Relaxed structures: In0.125Ga0.875As0.25Sb0.75/AlSb on InAs(001)

Each layer is strained to the substrate's lattice, and an alloy is one quasirandom cell.

A superlattice of the two layers (Al24As7Ga20In4Sb41), relaxed in r2SCAN:
96
Lattice="8.6069 0 0 0 8.6069 0 0 0 36.7474" pbc="T T T"
In 0.001 4.321 0.662
Ga 4.323 4.291 0.739
Ga 8.594 8.58 0.835
Ga 4.319 0 0.872
As 2.133 8.536 2.178
As 6.479 0.012 2.253
Sb 6.408 4.278 2.324
Sb 2.222 4.379 2.294
Ga 2.159 6.6 3.711
Ga 6.451 6.565 3.671
In 2.057 2.019 3.793
Ga 6.533 2.03 3.762
Sb 4.326 6.524 5.233
Sb 8.586 6.491 5.219
Sb 4.402 2.095 5.304
As 8.487 2.088 5.303
Ga 8.569 4.209 6.65
Ga 4.317 4.319 6.716
Ga 8.495 0.062 6.765
Ga 4.42 8.599 6.841
Sb 2.155 0.015 8.2
As 6.458 0.006 8.225
Sb 2.13 4.283 8.22
Sb 6.459 4.3 8.254
Ga 6.438 2.02 9.684
Ga 2.16 6.485 9.733
Ga 6.455 6.588 9.653
Ga 2.173 2.118 9.76
Sb 8.59 2.013 11.212
Sb 8.58 6.598 11.185
Sb 4.325 2.105 11.29
Sb 4.34 6.5 11.264
Ga 4.362 4.303 12.745
In 8.56 4.319 12.713
Ga 4.314 8.606 12.913
Ga 8.597 8.592 12.902
As 2.139 8.544 14.228
As 6.471 0.016 14.306
Sb 2.232 4.385 14.266
Sb 6.389 4.29 14.405
Ga 2.164 6.578 15.718
Ga 6.441 6.587 15.745
Ga 6.517 2.025 15.824
In 2.077 2.056 15.81
As 8.508 2.115 17.329
Sb 0.003 6.493 17.251
Sb 4.296 6.528 17.289
Sb 4.387 2.099 17.379
Al 8.578 4.208 18.695
Al 8.583 0.094 18.769
Al 4.318 4.33 18.801
Al 4.312 8.596 18.933
Sb 2.117 4.285 20.298
Sb 6.479 4.31 20.343
Sb 2.102 0.022 20.377
Sb 6.494 0 20.412
Al 2.143 2.172 21.922
Al 6.459 2.171 21.928
Al 2.115 6.439 21.881
Al 6.486 6.441 21.932
Sb 4.289 6.449 23.436
Sb 0 2.164 23.489
Sb 4.299 2.161 23.475
Sb 0.011 6.447 23.499
Al 0.004 0.004 25.04
Al 4.299 4.314 25.026
Al 4.299 8.599 25.018
Al 0.003 4.303 25.05
Sb 2.155 4.306 26.594
Sb 6.452 4.308 26.587
Sb 2.156 8.605 26.599
Sb 6.451 8.604 26.591
Al 6.458 2.159 28.147
Al 2.151 2.159 28.15
Al 2.15 6.449 28.157
Al 6.46 6.449 28.154
Sb 0.002 2.161 29.718
Sb 4.304 2.174 29.697
Sb 0.001 6.444 29.724
Sb 4.306 6.433 29.705
Al 4.305 0.004 31.208
Al 0.005 0 31.266
Al 0.004 4.301 31.308
Al 4.304 4.299 31.298
Sb 6.428 0.008 32.778
Sb 2.186 8.603 32.785
Sb 2.16 4.302 32.883
Sb 6.452 4.293 32.872
Al 2.179 2.102 34.393
Al 6.435 2.105 34.401
Al 2.194 6.498 34.401
Al 6.422 6.497 34.366
Sb 0.008 2.012 35.899
Sb 8.595 6.59 35.854
Sb 4.303 2.112 35.999
Sb 4.328 6.483 36.006
